Relaxed structures: Fm-3m SrF2(110) on Pnma K2SO4(100)

5 cells of SrF2(110) on 2 of K2SO4(100), with [001] along [010]; the film is strained by −1.7% and −2.8% in the plane and +2.0% along its normal. The learned potential PET-MAD placed the film on the substrate, for up to three pairs of terminations. DFT then relaxed up to 6 Å on each side of the interface, with the rest of the substrate held and the rest of the film rigid, and the same atoms of each slab alone.

The interface (90 F, 40 K, 80 O, 20 S and 45 Sr atoms), relaxed in r2SCAN+rVV10:
275
Lattice="5.6761 0 0 0 19.8436 0 0 0 50.4" pbc="T T F"
K 4.249 3.037 6.788
K 4.249 12.959 6.788
O 4.268 5.693 7.139
O 4.268 15.615 7.139
O 0.194 1.548 8.132
O 2.623 1.56 8.142
O 0.194 11.469 8.132
O 2.623 11.481 8.142
K 4.257 8.81 8.154
O 1.417 9.376 8.241
K 4.257 18.732 8.154
O 1.417 19.298 8.241
S 4.258 5.687 8.617
S 4.258 15.609 8.617
S 1.409 0.87 8.665
S 1.409 10.791 8.665
O 4.255 4.269 9.103
O 3.048 6.364 9.14
O 4.255 14.191 9.103
O 3.048 16.286 9.14
O 5.46 6.365 9.155
O 5.46 16.287 9.155
K 1.418 4.14 9.441
K 1.418 14.062 9.441
O 1.403 0.972 10.147
O 1.403 10.894 10.147
K 4.256 1.955 10.428
K 4.256 11.877 10.428
K 1.421 7.963 10.552
K 1.421 17.884 10.552
O 4.256 9.091 10.804
O 4.256 19.013 10.804
K 4.257 5.862 11.81
K 4.257 15.784 11.81
O 0.206 3.483 12.013
O 2.627 3.475 12.012
O 1.423 5.569 12.038
O 0.206 13.405 12.013
O 2.627 13.397 12.012
O 1.423 15.491 12.038
S 4.257 9.126 12.283
S 4.257 19.048 12.283
S 1.419 4.166 12.534
S 1.419 14.088 12.534
O 4.257 0.606 12.774
O 3.049 8.445 12.803
O 5.465 8.445 12.803
O 4.257 10.528 12.774
O 3.049 18.366 12.803
O 5.465 18.366 12.803
K 1.419 0.895 13.001
K 1.419 10.817 13.001
O 1.419 4.128 14.007
O 1.419 14.05 14.007
K 4.257 2.959 14.163
K 4.257 12.88 14.163
K 1.419 6.963 14.342
K 1.419 16.885 14.342
O 4.257 5.793 14.499
O 4.257 15.715 14.499
K 4.257 9.027 15.505
K 4.257 18.948 15.505
O 0.211 1.477 15.703
O 2.627 1.477 15.703
O 1.419 9.316 15.731
O 0.211 11.399 15.703
O 2.627 11.399 15.703
O 1.419 19.237 15.731
S 4.257 5.756 15.972
S 4.257 15.677 15.972
S 1.419 0.795 16.221
S 1.419 10.717 16.221
O 4.257 4.355 16.462
O 3.049 6.438 16.49
O 5.465 6.438 16.49
O 4.257 14.276 16.462
O 3.049 16.36 16.49
O 5.465 16.36 16.49
K 1.419 4.066 16.688
K 1.419 13.988 16.688
O 1.419 0.832 17.695
O 1.419 10.754 17.695
K 4.257 2.002 17.851
K 4.257 11.924 17.851
K 1.419 7.92 18.03
K 1.419 17.841 18.03
O 4.257 9.089 18.186
O 4.257 19.011 18.186
K 4.257 5.856 19.192
K 4.257 15.778 19.192
O 0.211 3.484 19.39
O 2.627 3.484 19.39
O 1.419 5.567 19.419
O 0.211 13.406 19.39
O 2.627 13.406 19.39
O 1.419 15.489 19.419
S 4.236 9.109 19.665
S 4.25 19.005 19.663
S 1.424 4.166 19.916
S 1.419 14.085 19.918
O 4.236 0.551 20.207
O 3.043 8.377 20.174
O 5.46 8.448 20.191
O 4.18 10.508 20.153
O 3.04 18.295 20.16
O 5.457 18.302 20.164
K 1.389 0.88 20.341
K 1.418 10.841 20.275
O 1.431 4.149 21.39
O 1.433 14.057 21.392
K 4.181 12.885 21.599
K 4.424 3.248 21.832
K 1.32 6.931 21.842
K 1.429 16.742 21.769
O 4.398 15.858 22.15
O 4.448 6.043 22.517
O 0.197 11.181 22.529
O 1.271 19.243 22.703
K 4.125 9.217 22.847
K 4.114 18.79 22.76
O 0.701 1.746 22.948
O 2.51 11.414 23.241
O 1.334 9.322 23.533
S 1.191 10.813 23.558
S 4.47 15.559 23.6
S 1.098 0.524 23.671
S 4.023 5.938 23.933
O 4.462 14.117 23.878
O 2.545 5.896 24.006
O 0.029 16.163 24.18
O 3.305 16.201 24.28
O 2.378 0.721 24.385
O 4.567 4.68 24.532
O 0.021 0.131 24.625
K 1.696 13.838 24.559
O 4.516 7.137 24.679
K 1.706 3.437 24.9
O 0.716 11.29 24.872
K 1.657 17.87 25.131
K 1.675 7.835 25.586
Sr 4.716 11.854 26.823
F 3.222 13.866 26.842
Sr 4.602 0.203 26.95
F 0.353 2.231 26.914
F 3.182 2.216 26.934
F 3.197 9.839 26.858
F 0.359 13.952 26.857
Sr 4.579 15.899 26.944
F 3.225 17.987 26.992
Sr 4.589 4.141 27.111
F 0.384 6.043 27.077
F 3.103 6.033 27.094
F 0.333 9.753 27.1
F 0.241 17.942 27.089
Sr 4.568 7.919 27.214
F 3.279 11.93 28.938
F 0.337 11.959 28.947
Sr 1.798 13.918 28.903
F 0.311 0.12 28.996
F 3.212 0.107 29.01
Sr 1.766 2.07 28.989
Sr 1.792 10.001 29.008
F 0.329 15.901 28.99
F 3.215 15.926 28.975
Sr 1.765 17.934 29.017
F 0.311 4.041 29.107
F 3.209 4.043 29.116
Sr 1.754 5.998 29.141
F 3.18 7.995 29.146
F 0.336 7.968 29.162
Sr 4.608 0.062 31.101
F 0.385 2.037 31.114
F 3.155 2.036 31.113
F 0.396 10.008 31.107
F 3.174 10.009 31.12
Sr 4.623 11.982 31.074
F 0.406 13.944 31.073
F 3.162 13.945 31.065
Sr 4.619 15.919 31.083
F 0.382 17.922 31.094
F 3.167 17.914 31.094
Sr 4.607 4.012 31.162
F 0.358 6.005 31.176
F 3.179 6.016 31.16
Sr 4.614 8.021 31.176
F 0.33 0.061 33.191
F 3.221 0.062 33.191
Sr 1.776 2.046 33.191
F 0.33 4.03 33.191
F 3.221 4.031 33.191
Sr 1.776 6.015 33.191
F 0.33 7.998 33.191
F 3.221 8 33.191
Sr 1.776 9.984 33.191
F 0.33 11.967 33.191
F 3.221 11.969 33.191
Sr 1.776 13.952 33.191
F 0.33 15.936 33.191
F 3.221 15.937 33.191
Sr 1.776 17.921 33.191
Sr 4.614 0.062 35.274
F 0.383 2.047 35.274
F 3.168 2.045 35.274
Sr 4.614 4.03 35.274
F 0.383 6.016 35.274
F 3.168 6.014 35.274
Sr 4.614 7.999 35.274
F 0.383 9.984 35.274
F 3.168 9.983 35.274
Sr 4.614 11.968 35.274
F 0.383 13.953 35.274
F 3.168 13.952 35.274
Sr 4.614 15.937 35.274
F 0.383 17.922 35.274
F 3.168 17.92 35.274
F 0.33 0.061 37.356
F 3.221 0.062 37.356
Sr 1.776 2.046 37.357
F 0.33 4.03 37.356
F 3.221 4.031 37.356
Sr 1.776 6.015 37.357
F 0.33 7.998 37.356
F 3.221 8 37.356
Sr 1.776 9.984 37.357
F 0.33 11.967 37.356
F 3.221 11.969 37.356
Sr 1.776 13.952 37.357
F 0.33 15.936 37.356
F 3.221 15.937 37.356
Sr 1.776 17.921 37.357
Sr 4.614 0.062 39.419
F 0.39 2.045 39.45
Sr 4.614 4.031 39.419
F 0.39 6.014 39.45
Sr 4.614 7.999 39.419
F 0.39 9.983 39.45
Sr 4.614 11.968 39.419
F 0.39 13.951 39.45
Sr 4.614 15.937 39.419
F 0.39 17.92 39.45
F 3.165 2.045 39.45
F 3.165 6.014 39.45
F 3.165 9.982 39.45
F 3.165 13.951 39.45
F 3.165 17.92 39.45
F 0.328 0.059 41.496
F 3.222 0.059 41.497
F 0.328 4.028 41.496
F 3.222 4.028 41.497
F 0.328 7.996 41.496
F 3.222 7.997 41.497
F 0.328 11.965 41.496
F 3.222 11.965 41.497
F 0.328 15.934 41.496
F 3.222 15.934 41.497
Sr 1.775 2.043 41.578
Sr 1.775 6.012 41.578
Sr 1.775 9.981 41.578
Sr 1.775 13.949 41.578
Sr 1.775 17.918 41.578
Sr 4.614 0.057 43.458
Sr 4.614 4.026 43.458
Sr 4.614 7.994 43.458
Sr 4.614 11.963 43.458
Sr 4.614 15.932 43.458
F 0.313 2.042 43.593
F 3.243 2.041 43.595
F 0.313 6.011 43.593
F 3.243 6.01 43.595
F 0.313 9.979 43.593
F 3.243 9.978 43.595
F 0.313 13.948 43.593
F 3.243 13.947 43.595
F 0.313 17.917 43.593
F 3.243 17.916 43.595

The strained slab of Fm-3m SrF2(110) alone (90 F and 45 Sr atoms), relaxed in r2SCAN+rVV10:
135
Lattice="5.6761 0 0 0 19.8436 0 0 0 30.24" pbc="T T F"
F 0.315 2.043 6.799
F 3.245 2.043 6.801
F 0.314 6.013 6.798
F 3.244 6.011 6.801
F 0.313 9.982 6.8
F 3.243 9.98 6.8
F 3.241 13.95 6.799
F 0.312 13.951 6.798
F 0.315 17.918 6.798
F 3.242 17.919 6.8
Sr 4.617 0.059 6.937
Sr 4.617 4.027 6.937
Sr 4.617 7.997 6.938
Sr 4.615 11.966 6.937
Sr 4.615 15.934 6.937
Sr 1.779 2.045 8.814
Sr 1.779 6.014 8.813
Sr 1.777 9.983 8.812
Sr 1.776 13.951 8.813
Sr 1.778 17.92 8.814
F 0.333 0.06 8.898
F 3.224 0.061 8.897
F 0.333 4.03 8.897
F 3.224 4.03 8.897
F 0.333 7.998 8.897
F 3.224 7.999 8.897
F 0.331 11.967 8.897
F 3.223 11.967 8.897
F 0.333 15.936 8.897
F 3.224 15.936 8.897
F 0.387 2.047 10.947
F 3.163 2.047 10.946
F 0.389 6.015 10.948
F 3.164 6.016 10.947
F 0.389 9.985 10.947
F 3.164 9.984 10.947
F 0.389 13.953 10.948
F 3.164 13.953 10.947
F 0.389 17.922 10.947
F 3.165 17.922 10.947
Sr 4.615 0.064 10.978
Sr 4.616 4.033 10.978
Sr 4.615 8.001 10.978
Sr 4.615 11.969 10.977
Sr 4.615 15.938 10.978
F 0.33 0.063 13.039
F 3.222 0.064 13.039
Sr 1.777 2.048 13.039
F 0.33 4.032 13.039
F 3.222 4.033 13.039
Sr 1.777 6.017 13.039
F 0.33 8 13.039
F 3.222 8.002 13.039
Sr 1.777 9.985 13.039
F 0.33 11.969 13.039
F 3.222 11.97 13.039
Sr 1.777 13.954 13.039
F 0.33 15.938 13.039
F 3.222 15.939 13.039
Sr 1.777 17.923 13.039
Sr 4.615 0.064 15.122
F 0.384 2.049 15.121
F 3.168 2.047 15.122
Sr 4.615 4.032 15.122
F 0.384 6.017 15.121
F 3.168 6.016 15.122
Sr 4.615 8.001 15.122
F 0.384 9.986 15.121
F 3.168 9.985 15.122
Sr 4.615 11.97 15.122
F 0.384 13.955 15.121
F 3.168 13.953 15.122
Sr 4.615 15.938 15.122
F 0.384 17.924 15.121
F 3.168 17.922 15.122
F 0.33 0.063 17.204
F 3.222 0.064 17.204
Sr 1.777 2.048 17.205
F 0.33 4.032 17.204
F 3.222 4.033 17.204
Sr 1.777 6.017 17.205
F 0.33 8 17.204
F 3.222 8.002 17.204
Sr 1.777 9.985 17.205
F 0.33 11.969 17.204
F 3.222 11.97 17.204
Sr 1.777 13.954 17.205
F 0.33 15.938 17.204
F 3.222 15.939 17.204
Sr 1.777 17.923 17.205
Sr 4.615 0.064 19.266
F 0.391 2.047 19.298
F 3.165 2.047 19.298
Sr 4.615 4.032 19.266
F 0.391 6.016 19.298
F 3.165 6.015 19.298
Sr 4.615 8.001 19.266
F 0.391 9.984 19.298
F 3.165 9.984 19.298
Sr 4.615 11.97 19.266
F 0.391 13.953 19.298
F 3.165 13.953 19.298
Sr 4.615 15.939 19.266
F 0.391 17.922 19.298
F 3.165 17.922 19.298
F 0.329 0.061 21.344
F 3.222 0.061 21.345
F 0.329 4.029 21.344
F 3.222 4.03 21.345
F 0.329 7.998 21.344
F 3.222 7.998 21.345
F 0.329 11.967 21.344
F 3.222 11.967 21.345
F 0.329 15.935 21.344
F 3.222 15.936 21.345
Sr 1.776 2.045 21.426
Sr 1.776 6.014 21.426
Sr 1.776 9.982 21.426
Sr 1.776 13.951 21.426
Sr 1.776 17.92 21.426
Sr 4.615 0.059 23.306
Sr 4.615 4.027 23.306
Sr 4.615 7.996 23.306
Sr 4.615 11.965 23.306
Sr 4.615 15.934 23.306
F 0.314 2.043 23.441
F 3.243 2.043 23.442
F 0.314 6.012 23.441
F 3.243 6.011 23.442
F 0.314 9.981 23.441
F 3.243 9.98 23.442
F 0.314 13.95 23.441
F 3.243 13.949 23.442
F 0.314 17.918 23.441
F 3.243 17.918 23.442

The interface (90 F, 40 K, 80 O, 20 S and 45 Sr atoms), relaxed in r2SCAN+rVV10:
275
Lattice="5.6761 0 0 0 19.8436 0 0 0 50.4" pbc="T T F"
K 1.416 6.907 6.94
K 1.416 16.828 6.94
O 4.25 6.529 6.956
O 4.25 16.45 6.956
K 4.255 9.183 7.984
K 4.255 19.105 7.984
O 0.205 1.419 8.148
O 4.252 4.368 8.141
O 1.412 9.233 8.117
O 0.205 11.341 8.148
O 4.252 14.29 8.141
O 1.412 19.155 8.117
O 2.629 1.413 8.157
O 2.629 11.335 8.157
S 4.253 5.831 8.28
S 4.253 15.752 8.28
S 1.414 0.725 8.631
S 1.414 10.647 8.631
O 3.036 6.262 9.027
O 5.475 6.259 9.021
O 3.036 16.183 9.027
O 5.475 16.181 9.021
K 1.42 3.888 9.051
K 1.42 13.81 9.051
O 1.407 0.703 10.119
O 1.407 10.625 10.119
K 4.26 2.004 10.201
K 4.26 11.926 10.201
K 1.419 7.905 10.481
K 1.419 17.826 10.481
O 4.256 9.077 10.599
O 4.256 18.999 10.599
K 4.258 5.894 11.619
K 4.258 15.816 11.619
O 0.206 3.488 11.795
O 2.627 3.48 11.794
O 1.423 5.572 11.847
O 0.206 13.409 11.795
O 2.627 13.402 11.794
O 1.423 15.493 11.847
S 4.257 9.128 12.074
S 4.257 19.05 12.074
S 1.419 4.166 12.327
S 1.419 14.088 12.327
O 4.257 0.606 12.567
O 3.049 8.445 12.596
O 5.465 8.445 12.596
O 4.257 10.528 12.567
O 3.049 18.366 12.596
O 5.465 18.366 12.596
K 1.419 0.895 12.794
K 1.419 10.817 12.794
O 1.419 4.128 13.8
O 1.419 14.05 13.8
K 4.257 2.959 13.956
K 4.257 12.88 13.956
K 1.419 6.963 14.135
K 1.419 16.885 14.135
O 4.257 5.793 14.291
O 4.257 15.715 14.291
K 4.257 9.027 15.298
K 4.257 18.948 15.298
O 0.211 1.477 15.496
O 2.627 1.477 15.496
O 1.419 9.316 15.524
O 0.211 11.399 15.496
O 2.627 11.399 15.496
O 1.419 19.237 15.524
S 4.257 5.756 15.765
S 4.257 15.677 15.765
S 1.419 0.795 16.014
S 1.419 10.717 16.014
O 4.257 4.355 16.255
O 3.049 6.438 16.283
O 5.465 6.438 16.283
O 4.257 14.276 16.255
O 3.049 16.36 16.283
O 5.465 16.36 16.283
K 1.419 4.066 16.481
K 1.419 13.988 16.481
O 1.419 0.832 17.488
O 1.419 10.754 17.488
K 4.257 2.002 17.644
K 4.257 11.924 17.644
K 1.419 7.92 17.823
K 1.419 17.841 17.823
O 4.257 9.089 17.979
O 4.257 19.011 17.979
K 4.257 5.856 18.985
K 4.257 15.778 18.985
O 0.211 3.484 19.183
O 2.627 3.484 19.183
O 1.419 5.567 19.212
O 0.211 13.406 19.183
O 2.627 13.406 19.183
O 1.419 15.489 19.212
S 4.256 9.149 19.464
S 4.256 19.062 19.456
S 1.419 4.166 19.699
S 1.419 14.088 19.704
O 4.252 0.627 19.916
O 4.253 10.562 19.92
O 3.046 8.465 19.996
O 5.47 8.471 19.997
O 3.046 18.378 19.984
O 5.47 18.385 19.984
K 1.417 0.914 20.077
K 1.417 10.823 20.179
O 1.421 4.123 21.173
O 1.421 14.046 21.185
K 4.254 2.924 21.258
K 4.255 12.875 21.384
K 1.417 6.906 21.56
K 1.417 16.93 21.609
O 4.279 5.676 21.658
O 4.291 15.956 21.853
O 0.187 1.257 22.577
O 2.624 1.266 22.592
K 4.247 18.828 22.701
O 0.176 11.007 22.762
O 2.616 11.003 22.787
K 4.246 8.79 23.029
S 4.27 5.613 23.146
S 1.402 0.76 23.267
S 4.27 15.794 23.336
O 1.408 19.136 23.291
O 4.266 4.184 23.587
O 3.045 6.278 23.645
S 1.387 10.869 23.607
K 1.432 3.976 23.684
O 5.49 6.274 23.661
O 4.262 14.339 23.657
K 1.433 14.393 23.85
O 5.48 16.443 23.901
O 3.051 16.451 23.867
O 1.376 9.542 24.27
O 1.392 1.338 24.641
O 1.378 11.96 24.624
K 4.224 1.94 24.916
K 4.215 12.062 25.002
Sr 1.343 16.875 26.605
F 5.661 14.749 26.687
F 2.723 14.751 26.657
F 2.761 3.01 26.783
F 5.636 3.001 26.802
Sr 1.362 8.926 26.842
F 2.753 18.88 26.785
F 5.622 18.895 26.771
F 2.742 6.961 26.902
F 5.644 6.97 26.905
F 2.825 10.91 26.886
F 5.578 10.907 26.886
Sr 1.361 0.959 27.043
Sr 1.349 5.048 26.986
Sr 1.36 12.822 27.06
Sr 4.193 14.896 28.737
F 2.712 16.83 28.746
F 5.669 16.837 28.746
Sr 4.191 18.795 28.789
Sr 4.193 2.994 28.888
F 2.745 4.955 28.935
F 5.636 4.957 28.937
Sr 4.192 6.972 28.859
F 2.734 8.94 28.921
F 5.656 8.939 28.921
Sr 4.197 10.88 28.939
F 2.787 0.993 28.956
F 5.601 0.99 28.954
F 2.779 12.898 28.963
F 5.612 12.896 28.964
F 2.817 14.9 30.927
F 5.569 14.901 30.925
Sr 1.355 16.851 30.908
F 2.807 18.819 30.931
F 5.578 18.819 30.932
Sr 1.354 0.967 31
F 2.797 2.969 30.973
F 5.588 2.97 30.972
Sr 1.354 4.963 31.004
F 2.803 6.94 30.975
F 5.583 6.941 30.976
Sr 1.355 8.922 30.985
F 2.791 10.916 30.994
F 5.597 10.916 30.996
Sr 1.355 12.921 31.009
F 2.746 0.987 33.043
F 5.638 0.988 33.043
Sr 4.193 2.972 33.044
F 2.746 4.955 33.043
F 5.638 4.957 33.043
Sr 4.193 6.94 33.044
F 2.746 8.924 33.043
F 5.638 8.925 33.043
Sr 4.193 10.909 33.044
F 2.746 12.893 33.043
F 5.638 12.894 33.043
Sr 4.193 14.878 33.044
F 2.746 16.861 33.043
F 5.638 16.863 33.043
Sr 4.193 18.846 33.044
Sr 1.355 0.987 35.127
F 2.8 2.972 35.126
F 5.585 2.971 35.126
Sr 1.355 4.956 35.127
F 2.8 6.941 35.126
F 5.585 6.94 35.126
Sr 1.355 8.925 35.127
F 2.8 10.91 35.126
F 5.585 10.908 35.126
Sr 1.355 12.893 35.127
F 2.8 14.878 35.126
F 5.585 14.877 35.126
Sr 1.355 16.862 35.127
F 2.8 18.847 35.126
F 5.585 18.846 35.126
F 2.746 0.987 37.209
F 5.638 0.988 37.209
Sr 4.193 2.972 37.209
F 2.746 4.955 37.209
F 5.638 4.957 37.209
Sr 4.193 6.94 37.209
F 2.746 8.924 37.209
F 5.638 8.925 37.209
Sr 4.193 10.909 37.209
F 2.746 12.893 37.209
F 5.638 12.894 37.209
Sr 4.193 14.878 37.209
F 2.746 16.861 37.209
F 5.638 16.863 37.209
Sr 4.193 18.846 37.209
Sr 1.355 0.988 39.271
F 2.807 2.971 39.302
F 5.582 2.97 39.303
Sr 1.355 4.956 39.271
F 2.807 6.939 39.302
F 5.582 6.939 39.303
Sr 1.355 8.925 39.271
F 2.807 10.908 39.302
F 5.582 10.908 39.303
Sr 1.355 12.894 39.271
F 2.807 14.877 39.302
F 5.582 14.877 39.303
Sr 1.355 16.862 39.271
F 2.807 18.846 39.302
F 5.582 18.845 39.303
F 2.745 0.984 41.349
F 5.639 0.985 41.35
F 2.745 4.953 41.349
F 5.639 4.953 41.35
F 2.745 8.922 41.349
F 5.639 8.922 41.35
F 2.745 12.89 41.349
F 5.639 12.891 41.35
F 2.745 16.859 41.349
F 5.639 16.86 41.35
Sr 4.192 2.969 41.43
Sr 4.192 6.937 41.43
Sr 4.192 10.906 41.43
Sr 4.192 14.875 41.43
Sr 4.192 18.843 41.43
Sr 1.355 0.983 43.311
Sr 1.355 4.951 43.311
Sr 1.355 8.92 43.311
Sr 1.355 12.889 43.311
Sr 1.355 16.857 43.311
F 2.73 2.967 43.446
F 5.66 2.966 43.447
F 2.73 6.936 43.446
F 5.66 6.935 43.447
F 2.73 10.905 43.446
F 5.66 10.904 43.447
F 2.73 14.873 43.446
F 5.66 14.873 43.447
F 2.73 18.842 43.446
F 5.66 18.841 43.447
